Relaxed structures from a DFT study of these cases:
- an O vacancy with added F near the interface of amorphous HfO2 on amorphous In3GaZn2O8
- an O vacancy near the interface of amorphous HfO2 on amorphous In3GaZn2O8

They can include metastable forms and reference structures, such as a clean host or a free molecule. Learned potentials proposed many of the starting structures, and made any amorphous part.

A periodic cell (Ga10Hf40In30O159Zn20, charge +1, net moment 1 μB), relaxed in HSE06:
259
Lattice="11 0 0 0 11 0 0 0 26.6804" pbc="T T T"
O 4.307 5.793 0.299
In 1.701 9.275 0.287
O 5.048 0.016 0.505
Ga 0.81 4.095 0.737
O 3.474 8.308 0.692
O 10.465 5.391 0.86
In 9.626 1.833 0.964
Zn 5.063 1.889 1.092
O 0.403 7.78 1.095
O 7.001 5.321 1.409
Zn 6.891 7.422 1.409
O 8.848 7.371 1.543
O 7.406 9.679 1.452
In 9.612 9.4 1.806
O 0.565 2.607 1.875
O 0.696 10.212 1.912
In 1.854 0.961 2.018
O 1.918 5.075 1.956
In 4.825 9.542 1.984
In 3.66 6.526 2.101
In 8.877 5.284 2.324
Zn 7.215 0.387 2.366
O 3.545 2.17 2.407
Ga 0.735 6.484 2.402
O 9.226 0.407 2.478
O 6.42 2.27 2.515
Zn 5.952 4.131 2.471
O 9.144 3.22 2.749
O 5.37 7.64 2.737
O 3.102 10.423 2.955
Zn 3.012 3.826 3.28
O 2.127 7.373 3.257
O 4.593 5.047 3.436
O 10.492 5.948 3.633
O 5.763 10.696 3.575
Zn 4.242 0.893 3.816
In 1.548 9.251 3.772
O 10.268 9.091 3.896
Zn 7.77 2.43 3.965
In 10.969 3.414 3.986
O 7.884 5.63 4.218
O 0.658 1.323 4.269
In 9.956 0.123 4.532
In 5.754 6.584 4.658
In 9.227 7.387 4.678
O 1.839 3.961 4.783
O 8.012 0.664 4.948
O 7.26 8.088 4.887
In 6.633 9.928 5.36
O 3.47 1.374 5.463
O 9.78 3.686 5.65
O 7.059 3.082 5.668
O 3.846 6.883 5.747
Ga 8.072 4.656 5.832
O 1.867 9.172 5.835
In 1.517 1.292 6.226
In 2.593 5.242 6.231
O 6.3 5.481 6.331
O 4.731 9.72 6.365
O 10.701 0.067 6.541
O 9.877 7.949 6.56
Ga 3.397 8.434 6.605
Ga 4.24 0.443 6.849
Zn 5.49 3.582 6.832
In 7.623 1.43 6.947
Zn 0.294 9.191 6.977
O 7.437 10.369 7.244
O 5.561 1.568 7.406
O 8.776 5.335 7.442
O 3.81 4.195 7.49
O 0.987 5.519 7.466
In 10.518 3.986 7.675
O 2.721 0.394 7.862
O 0.831 2.309 7.945
Ga 9.116 7.071 7.937
O 9.059 2.295 8.105
Zn 6.455 6.016 8.142
O 2.985 8.114 8.439
In 10.317 0.579 8.581
O 6.362 4.053 8.8
O 7.523 7.567 8.755
O 0.518 9.74 8.898
Zn 1.331 6.603 9.02
In 7.039 9.667 9.124
O 10.352 7.014 9.304
Zn 5.401 1.294 9.397
Zn 2.108 2.053 9.392
In 2.634 9.983 9.433
In 4.359 4.428 9.511
O 4.923 10.379 9.642
O 7.259 1.201 9.767
In 8.015 3.325 9.781
O 10.009 4.243 9.813
O 5.313 6.378 9.77
O 9.065 10.027 9.765
O 4 2.45 9.928
O 2.696 5.591 10.189
Ga 10.51 8.768 10.272
O 10.432 1.202 10.539
In 3.681 7.401 10.479
O 1.296 7.839 10.738
O 2.306 0.494 10.77
Ga 9.767 5.895 10.822
In 6.951 7.022 11.041
O 6.585 9.047 11.148
O 1.653 2.983 11.189
O 7.984 5.248 11.225
In 8.531 0.576 11.262
O 9.131 7.645 11.359
In 10.623 3.039 11.613
O 3.503 9.077 11.619
Ga 5.105 10.088 11.592
O 8.524 2.688 11.798
Zn 0.739 0.356 11.852
In 3.559 1.916 11.952
In 2.092 4.809 12.068
O 10.856 9.632 12.077
O 4.049 4.014 12.21
O 10.911 5.222 12.166
O 5.405 0.863 12.305
O 5.388 6.687 12.578
In 1.361 8.232 12.781
Zn 8.082 4.199 12.948
O 8.028 10.693 13.028
In 9.152 8.807 13.086
O 10.847 1.498 13.19
Ga 5.012 5.059 13.319
O 2.257 6.396 13.49
O 2.659 0.952 13.6
O 5.202 9.809 13.672
O 1.282 3.845 13.927
O 6.437 4.042 13.892
O 10.675 7.487 13.919
Zn 5.844 7.981 13.957
Hf 6.365 0.374 14.192
O 7.728 7.899 14.179
Zn 3.348 10.248 14.271
O 9.334 4.573 14.382
Hf 0.131 5.57 14.357
Zn 9.799 0.782 14.735
Hf 1.248 2.005 14.677
O 2.204 8.688 14.703
O 4.374 5.218 15.111
O 5.224 1.948 15.338
O 8.078 0.448 15.39
Hf 3.095 6.88 15.406
O 0.469 10.928 15.405
Zn 8.486 6.795 15.464
O 10.536 2.457 15.742
O 4.864 7.891 15.668
Hf 5.917 3.899 15.835
O 1.549 5.694 15.994
O 5.847 10.665 16.146
O 2.59 2.397 16.238
O 7.219 5.423 16.184
O 3.083 10.598 16.242
O 10.079 5.958 16.256
O 7.569 2.785 16.36
Hf 9.279 3.912 16.397
Hf 1.295 9.663 16.639
Hf 4.277 0.988 16.856
O 7.594 7.808 17.08
Hf 5.783 8.856 17.159
Hf 7.793 0.909 17.306
O 2.445 7.767 17.299
O 10.751 8.274 17.389
O 0.009 4.111 17.694
Hf 0.623 6.412 17.694
O 9.433 10.635 17.681
Hf 1.852 3.315 17.856
O 5.613 4.311 18.008
Hf 7.031 5.965 18.129
O 8.526 4.612 18.233
O 5.938 1.282 18.279
O 9.227 2.018 18.297
O 5.288 7.304 18.428
Hf 8.983 8.759 18.366
O 1.295 10.644 18.434
O 4.461 9.885 18.452
O 7.178 9.958 18.494
O 3.46 2.054 18.57
O 2.151 5.1 18.742
O 0.938 2.052 19.093
Hf 10.472 0.522 19.225
Hf 3.572 8.118 19.383
Hf 5.253 2.925 19.499
Hf 9.942 3.648 19.48
O 10.647 5.908 19.517
O 8.233 7.107 19.452
O 1.498 7.703 19.756
Hf 2.499 0.704 20.01
O 9.988 9.442 20.001
Hf 5.875 10.608 19.998
O 6.902 2.743 20.452
O 4.566 1.077 20.63
Hf 1.491 5.751 20.649
O 3.616 6.537 20.639
O 9.853 1.903 20.713
O 2.726 9.739 20.692
O 8.693 4.551 20.75
O 5.051 9 20.873
O 0.673 0.176 20.965
O 0.458 3.966 20.994
O 4.381 3.78 21.106
Hf 9.259 6.395 21.117
Hf 0.709 9.077 21.191
O 7.314 10.683 21.316
O 2.334 1.946 21.634
O 0.082 6.993 21.88
Hf 0.344 2.132 22.079
Hf 7.485 3.63 22.112
O 8.047 7.671 22.088
O 6.369 5.331 22.323
Hf 4.344 5.566 22.296
O 2.213 5.645 22.53
Hf 3.889 9.182 22.595
Hf 8.222 9.591 22.634
Hf 4.155 2.176 22.651
O 1.965 8.582 22.792
O 10.235 9.435 22.773
O 4.218 0.08 23.072
O 8.769 5.353 23.074
O 6.191 2.397 23.21
O 8.902 2.647 23.277
O 4.79 7.43 23.253
O 4.013 4.052 23.612
O 0.617 0.69 23.706
O 0.437 3.258 23.787
Hf 7.23 6.673 23.807
Hf 1.314 6.902 23.826
O 7.271 8.728 24.215
O 8.631 10.964 24.203
O 3.209 1.844 24.527
Hf 9.731 4.211 24.543
Hf 7.536 1.722 24.674
Hf 10.508 10.265 24.689
O 3.746 9.242 24.811
O 6.13 0.236 24.917
O 10.896 5.935 24.871
O 5.716 5.818 24.955
O 2.805 6.331 24.989
O 0.59 8.526 25.224
Hf 4.121 0.147 25.268
Hf 1.17 1.904 25.27
O 8.005 3.56 25.435
O 8.372 6.341 25.46
Hf 3.837 4.351 25.595
Hf 4.463 7.429 25.602
Hf 7.284 9.928 26.074
O 10.848 0.574 26.18
O 10.572 3.116 26.168
O 2.136 3.547 26.247
O 9.286 9.182 26.19
Zn 6.733 4.72 26.289
O 5.249 3.188 26.366
Hf 10.003 7.136 26.355
O 2.377 0.329 26.491
O 6.067 8.294 26.489
O 7.963 0.992 26.589

A periodic cell (FGa10Hf40In30O159Zn20, charge +1), relaxed in r2SCAN:
260
Lattice="11 0 0 0 11 0 0 0 26.6804" pbc="T T T"
O 4.343 5.733 0.329
In 1.718 9.249 0.278
O 5.074 10.989 0.504
Ga 0.834 4.076 0.744
O 3.474 8.255 0.719
O 10.497 5.381 0.899
In 9.623 1.823 0.961
Zn 5.076 1.857 1.084
O 0.395 7.779 1.126
O 7 5.286 1.427
Zn 6.899 7.376 1.422
O 7.408 9.654 1.48
O 8.846 7.333 1.577
In 9.61 9.377 1.8
O 0.577 2.605 1.911
O 0.698 10.207 1.912
In 1.873 0.949 2.007
O 1.936 5.046 1.979
In 4.86 9.5 1.967
In 3.657 6.495 2.116
Zn 7.222 0.397 2.324
In 8.88 5.254 2.34
O 3.572 2.151 2.414
Ga 0.731 6.451 2.407
O 9.232 0.393 2.482
O 6.427 2.257 2.513
Zn 5.929 4.102 2.466
O 9.139 3.188 2.763
O 5.384 7.599 2.756
O 3.127 10.401 2.937
Zn 3.027 3.788 3.295
O 2.115 7.334 3.291
O 4.599 5.01 3.468
O 5.778 10.694 3.555
O 10.505 5.909 3.662
In 1.538 9.24 3.72
Zn 4.245 0.854 3.831
O 10.262 9.075 3.893
Zn 7.751 2.431 3.976
In 10.989 3.384 3.985
O 7.887 5.611 4.238
O 0.69 1.269 4.255
In 9.946 0.115 4.521
In 5.769 6.571 4.664
In 9.238 7.363 4.68
O 1.855 3.929 4.791
O 8.005 0.679 4.946
O 7.281 8.087 4.875
In 6.637 9.932 5.338
O 3.493 1.343 5.482
O 9.788 3.648 5.644
O 7.049 3.087 5.682
O 3.839 6.903 5.681
O 1.853 9.276 5.774
Ga 8.083 4.644 5.86
In 1.536 1.182 6.227
In 2.609 5.254 6.215
O 4.743 9.703 6.345
O 6.313 5.5 6.364
O 10.668 0.041 6.521
Ga 3.361 8.454 6.542
O 9.898 7.933 6.559
Ga 4.25 0.411 6.894
Zn 5.492 3.582 6.868
In 7.628 1.424 6.965
Zn 0.317 9.169 6.979
O 7.468 10.349 7.215
O 5.563 1.563 7.412
O 3.816 4.218 7.502
O 8.816 5.311 7.453
O 1.011 5.532 7.465
In 10.574 3.978 7.669
O 2.725 0.31 7.896
O 0.851 2.262 7.927
Ga 9.149 7.049 7.947
O 9.079 2.319 8.092
Zn 6.375 6.055 8.169
O 2.866 8.083 8.293
In 10.319 0.574 8.565
O 6.337 4.072 8.801
O 7.541 7.551 8.758
O 0.501 9.751 8.866
Zn 1.465 6.715 8.966
In 7.029 9.671 9.102
O 10.42 7.017 9.292
Zn 5.413 1.303 9.416
Zn 2.135 1.943 9.355
In 2.636 9.813 9.509
In 4.317 4.452 9.55
O 4.963 10.37 9.605
O 7.281 1.19 9.707
O 9.058 10.02 9.741
In 8.018 3.351 9.756
O 10.049 4.237 9.804
O 5.28 6.422 9.81
O 3.989 2.436 9.891
O 2.654 5.64 10.233
Ga 10.518 8.788 10.261
O 10.439 1.192 10.525
O 2.318 0.453 10.748
O 1.352 8.001 10.72
Ga 9.808 5.9 10.787
In 7.011 7.054 10.998
In 3.757 7.225 11.027
In 8.532 0.558 11.248
O 1.66 2.959 11.194
O 8.009 5.253 11.171
O 6.642 9.082 11.176
O 9.171 7.652 11.341
In 10.614 3.026 11.589
O 3.543 9.152 11.634
Ga 5.149 10.125 11.567
Zn 0.766 0.377 11.85
O 8.505 2.683 11.774
In 3.566 1.916 11.934
O 4.058 4.065 12.098
In 2.039 4.792 12.106
O 10.818 9.682 12.086
O 5.441 0.884 12.242
O 10.876 5.235 12.191
O 5.36 6.762 12.526
In 1.355 8.337 12.8
Zn 8.073 4.21 12.901
O 8.069 10.697 13.042
In 9.136 8.796 13.101
O 10.839 1.507 13.169
Ga 4.99 5.099 13.255
O 2.525 6.561 13.267
O 2.632 0.995 13.589
O 5.218 9.851 13.694
O 6.415 4.103 13.79
O 10.708 7.505 13.902
O 1.244 3.921 13.965
Zn 5.853 8.032 13.966
O 7.713 7.722 14.079
Hf 6.377 0.412 14.206
Zn 3.387 10.352 14.332
O 9.21 4.613 14.423
Hf 0.006 5.589 14.388
Zn 9.794 0.733 14.688
Hf 1.211 2.035 14.694
O 2.241 8.766 14.71
O 4.328 5.274 15.008
O 5.21 1.932 15.102
O 8.096 0.42 15.401
Hf 3.133 6.956 15.352
O 0.496 10.957 15.405
Zn 8.329 6.682 15.502
O 10.454 2.44 15.68
O 4.895 7.955 15.669
Hf 5.831 3.885 15.755
O 1.497 5.879 15.881
O 2.509 2.424 16.235
O 5.873 10.76 16.19
O 10.009 5.949 16.283
O 3.13 10.729 16.298
O 7.5 2.788 16.365
Hf 9.257 3.862 16.434
O 6.978 5.445 16.352
Hf 1.376 9.733 16.662
Hf 4.349 1.205 16.837
O 7.645 7.873 17.069
Hf 5.803 8.921 17.186
Hf 7.789 0.907 17.316
O 2.523 7.808 17.318
O 4.797 3.43 17.435
O 10.817 8.296 17.369
O 0.101 4.104 17.632
Hf 0.65 6.424 17.683
O 9.478 10.684 17.664
Hf 1.971 3.311 17.924
O 8.556 4.637 18.234
O 5.941 1.22 18.342
O 9.232 2.072 18.263
Hf 7.125 6.1 18.271
Hf 9.062 8.811 18.328
O 5.331 7.335 18.421
O 4.495 9.84 18.515
O 7.226 9.981 18.511
O 1.293 10.662 18.477
O 3.36 1.876 18.662
O 2.183 5.159 18.732
O 0.891 2.111 19.134
Hf 10.478 0.558 19.241
F 5.931 4.892 19.382
Hf 3.583 8.106 19.351
Hf 5.199 2.889 19.471
Hf 10.012 3.67 19.457
O 10.667 5.87 19.514
O 8.348 7.188 19.478
O 1.48 7.698 19.744
O 10.012 9.47 19.994
Hf 5.906 10.63 20.029
Hf 2.493 0.651 20.075
O 6.86 2.583 20.458
O 4.566 1.063 20.687
O 9.825 1.93 20.721
O 8.701 4.527 20.738
Hf 1.516 5.758 20.657
O 3.624 6.548 20.651
O 2.732 9.691 20.716
O 5.096 9.006 20.922
O 0.643 0.167 21.008
O 0.476 3.978 21.037
O 4.298 3.707 21.122
Hf 9.295 6.359 21.156
Hf 0.706 9.063 21.2
O 7.351 10.679 21.357
O 2.312 1.913 21.694
O 0.101 6.974 21.894
Hf 7.497 3.523 22.04
Hf 0.324 2.128 22.092
O 8.03 7.625 22.088
Hf 4.375 5.505 22.253
O 6.394 5.229 22.361
O 2.245 5.629 22.548
Hf 3.907 9.13 22.596
Hf 4.151 2.149 22.656
Hf 8.209 9.543 22.66
O 1.964 8.559 22.818
O 10.223 9.396 22.792
O 4.2 0.034 23.092
O 8.829 5.351 23.087
O 6.195 2.358 23.23
O 8.914 2.608 23.282
O 4.798 7.364 23.278
O 4.029 4.036 23.627
O 0.609 0.664 23.727
O 0.45 3.242 23.813
Hf 7.244 6.607 23.81
Hf 1.343 6.87 23.844
O 8.621 10.926 24.241
O 7.262 8.666 24.251
O 3.214 1.824 24.549
Hf 9.737 4.189 24.545
Hf 7.529 1.7 24.681
Hf 10.505 10.241 24.698
O 3.75 9.196 24.846
O 6.132 0.194 24.913
O 10.917 5.905 24.899
O 5.745 5.779 24.99
O 2.801 6.295 25.051
O 0.585 8.497 25.242
Hf 4.127 0.113 25.261
Hf 1.179 1.879 25.279
O 8.04 3.516 25.477
O 8.384 6.291 25.49
Hf 3.864 4.302 25.606
Hf 4.481 7.377 25.604
Hf 7.274 9.896 26.086
O 10.848 0.552 26.206
O 10.598 3.108 26.194
O 9.28 9.15 26.215
O 5.295 3.128 26.346
O 2.17 3.499 26.284
Zn 6.759 4.683 26.304
Hf 10.017 7.108 26.358
O 2.389 0.305 26.509
O 6.051 8.274 26.547
O 7.938 0.961 26.627

A periodic cell (FGa10Hf40In30O159Zn20, charge -1), relaxed in r2SCAN:
260
Lattice="11 0 0 0 11 0 0 0 26.6804" pbc="T T T"
O 4.317 5.711 0.308
In 1.718 9.262 0.298
O 5.053 10.967 0.479
Ga 0.815 4.073 0.737
O 3.477 8.244 0.699
O 10.465 5.362 0.854
In 9.6 1.819 0.959
Zn 5.04 1.841 1.074
O 0.412 7.745 1.103
O 6.966 5.278 1.416
Zn 6.891 7.384 1.418
O 8.843 7.325 1.537
O 7.399 9.644 1.458
In 9.616 9.363 1.811
O 0.524 2.609 1.881
O 0.7 10.182 1.92
O 1.917 5.025 1.993
In 4.833 9.501 1.982
In 3.66 6.47 2.107
In 1.793 0.958 2.175
In 8.858 5.256 2.315
Zn 7.231 0.36 2.371
O 3.532 2.155 2.395
Ga 0.738 6.452 2.415
O 9.232 0.378 2.476
O 6.368 2.214 2.525
Zn 5.93 4.083 2.496
O 9.089 3.187 2.735
O 5.38 7.59 2.738
O 3.124 10.397 2.976
Zn 3.009 3.774 3.345
O 2.132 7.318 3.295
O 4.577 4.998 3.474
O 10.51 5.858 3.647
O 5.787 10.655 3.568
Zn 4.309 0.892 3.789
In 1.564 9.214 3.805
O 10.28 9.045 3.896
Zn 7.739 2.411 3.964
In 10.939 3.446 3.971
O 0.696 1.301 4.208
O 7.871 5.609 4.214
In 9.974 0.099 4.537
In 5.76 6.568 4.665
In 9.242 7.354 4.706
O 8.02 0.669 4.943
O 1.838 3.829 4.878
O 7.271 8.064 4.917
O 3.537 1.4 5.429
In 6.655 9.921 5.375
O 7.032 3.08 5.661
O 9.764 3.679 5.662
Ga 8.058 4.65 5.844
O 3.871 6.882 5.758
O 1.889 9.145 5.868
In 1.561 1.446 6.182
In 2.602 5.247 6.236
O 6.293 5.465 6.356
O 4.754 9.716 6.405
O 10.757 0.127 6.526
O 9.881 8.016 6.574
Ga 3.421 8.423 6.638
Ga 4.249 0.451 6.84
Zn 5.47 3.575 6.847
In 7.641 1.443 6.949
Zn 0.32 9.236 6.987
O 7.502 10.371 7.243
O 5.572 1.568 7.425
O 8.777 5.383 7.437
O 0.981 5.594 7.448
O 3.784 4.165 7.517
In 10.527 4.044 7.683
O 2.72 0.45 7.843
Ga 9.114 7.127 7.942
O 0.844 2.372 7.955
O 9.061 2.347 8.118
Zn 6.451 6.042 8.149
O 2.988 8.111 8.469
In 10.348 0.623 8.563
O 6.351 4.063 8.797
O 7.518 7.603 8.775
O 0.542 9.775 8.9
Zn 1.366 6.694 8.992
In 7.043 9.732 9.135
O 10.365 7.051 9.298
Zn 5.404 1.318 9.41
Zn 2.123 2.09 9.384
In 2.649 10.017 9.421
In 4.349 4.459 9.543
O 4.895 10.397 9.643
O 7.264 1.157 9.75
In 8.011 3.351 9.783
O 10.028 4.281 9.824
O 5.321 6.409 9.761
O 9.093 10.042 9.767
O 4.004 2.462 9.93
O 2.671 5.644 10.183
Ga 10.53 8.803 10.286
O 10.45 1.243 10.53
In 3.707 7.425 10.564
O 2.311 0.541 10.764
Ga 9.779 5.94 10.811
O 1.281 7.879 10.761
In 6.974 7.088 11.025
O 1.656 3.031 11.203
O 7.983 5.284 11.195
O 6.592 9.119 11.176
In 8.562 0.577 11.266
O 9.144 7.685 11.369
In 10.617 3.075 11.615
Ga 5.086 10.137 11.599
O 3.469 9.143 11.666
O 8.505 2.705 11.8
Zn 0.759 0.399 11.851
In 3.562 1.965 11.966
O 4.038 4.094 12.134
In 2.052 4.882 12.073
O 10.851 9.695 12.097
O 10.87 5.272 12.202
O 5.419 0.899 12.276
O 5.293 6.815 12.493
In 1.407 8.352 12.8
Zn 8.1 4.256 12.918
In 9.153 8.816 13.128
O 8.075 10.711 13.056
O 10.827 1.52 13.175
Ga 5.002 5.159 13.229
O 2.251 6.482 13.484
O 2.624 1.01 13.606
O 5.196 9.86 13.699
O 6.423 4.151 13.777
Zn 5.82 8.028 13.944
O 1.233 3.916 13.956
O 10.705 7.574 13.956
O 7.693 7.763 14.093
Hf 6.371 0.416 14.197
O 9.253 4.677 14.423
Hf 0.099 5.658 14.393
Zn 3.379 10.37 14.351
Zn 9.785 0.74 14.687
Hf 1.2 2.063 14.688
O 2.255 8.779 14.749
O 4.345 5.305 15.003
O 5.224 1.958 15.095
O 8.088 0.434 15.409
Hf 3.119 6.946 15.396
O 0.478 10.958 15.408
Zn 8.363 6.694 15.47
O 10.441 2.443 15.691
Hf 5.843 3.913 15.733
O 4.888 7.966 15.673
O 1.535 5.817 15.983
O 2.51 2.45 16.228
O 5.854 10.772 16.18
O 7 5.465 16.334
O 10.043 5.988 16.293
O 3.119 10.764 16.314
O 7.517 2.817 16.353
Hf 9.274 3.903 16.408
Hf 1.37 9.748 16.652
Hf 4.35 1.238 16.824
O 7.649 7.888 17.063
Hf 5.804 8.932 17.171
Hf 7.79 0.935 17.315
O 2.527 7.816 17.345
O 4.811 3.452 17.421
O 10.822 8.32 17.379
O 0.085 4.105 17.642
Hf 0.644 6.445 17.717
O 9.479 10.698 17.658
Hf 1.958 3.329 17.915
O 8.561 4.65 18.218
O 5.937 1.238 18.329
O 9.218 2.071 18.287
Hf 7.135 6.114 18.255
Hf 9.057 8.828 18.321
O 5.336 7.344 18.414
O 4.499 9.844 18.51
O 7.227 10.001 18.502
O 1.29 10.672 18.477
O 3.357 1.9 18.653
O 2.183 5.154 18.758
O 0.887 2.116 19.127
Hf 10.475 0.563 19.244
Hf 3.581 8.113 19.341
F 5.938 4.908 19.371
Hf 5.197 2.908 19.46
Hf 10.005 3.67 19.456
O 10.661 5.868 19.52
O 8.357 7.196 19.468
O 1.467 7.695 19.741
O 10.004 9.483 19.992
Hf 5.904 10.64 20.018
Hf 2.491 0.66 20.061
O 6.855 2.593 20.448
O 3.623 6.564 20.648
O 4.562 1.071 20.671
O 9.825 1.93 20.726
O 8.682 4.531 20.715
Hf 1.511 5.755 20.666
O 2.733 9.694 20.698
O 5.104 9.017 20.915
O 0.647 0.168 21.004
O 0.463 3.983 21.039
O 4.288 3.718 21.103
Hf 9.291 6.355 21.159
Hf 0.706 9.068 21.194
O 7.353 10.686 21.342
O 2.308 1.921 21.68
O 0.096 6.974 21.892
Hf 7.5 3.526 22.038
Hf 0.322 2.127 22.103
O 8.027 7.623 22.072
Hf 4.375 5.513 22.247
O 6.391 5.226 22.348
O 2.245 5.633 22.543
Hf 4.147 2.154 22.646
Hf 3.912 9.127 22.588
Hf 8.215 9.545 22.641
O 1.968 8.56 22.8
O 10.229 9.392 22.777
O 4.181 0.037 23.069
O 8.821 5.341 23.064
O 6.19 2.355 23.205
O 8.918 2.605 23.268
O 4.815 7.358 23.256
O 4.028 4.04 23.606
O 0.603 0.665 23.721
O 0.455 3.244 23.803
Hf 7.236 6.609 23.805
Hf 1.337 6.878 23.844
O 7.265 8.671 24.223
O 8.627 10.927 24.21
O 3.222 1.841 24.535
Hf 9.738 4.182 24.542
Hf 7.525 1.689 24.668
Hf 10.502 10.232 24.699
O 3.776 9.182 24.811
O 6.128 0.187 24.888
O 10.913 5.9 24.875
O 5.74 5.768 24.977
O 2.801 6.291 25.024
Hf 4.114 0.107 25.245
O 0.586 8.49 25.23
Hf 1.177 1.854 25.296
O 8.017 3.52 25.443
O 8.387 6.29 25.459
Hf 3.85 4.28 25.589
Hf 4.477 7.367 25.604
Hf 7.266 9.892 26.077
O 10.827 0.534 26.198
O 10.579 3.083 26.162
O 9.271 9.141 26.187
O 5.28 3.103 26.32
O 2.146 3.507 26.263
Zn 6.733 4.66 26.303
Hf 10.015 7.106 26.345
O 2.367 0.279 26.427
O 6.069 8.246 26.503
O 7.93 0.956 26.593
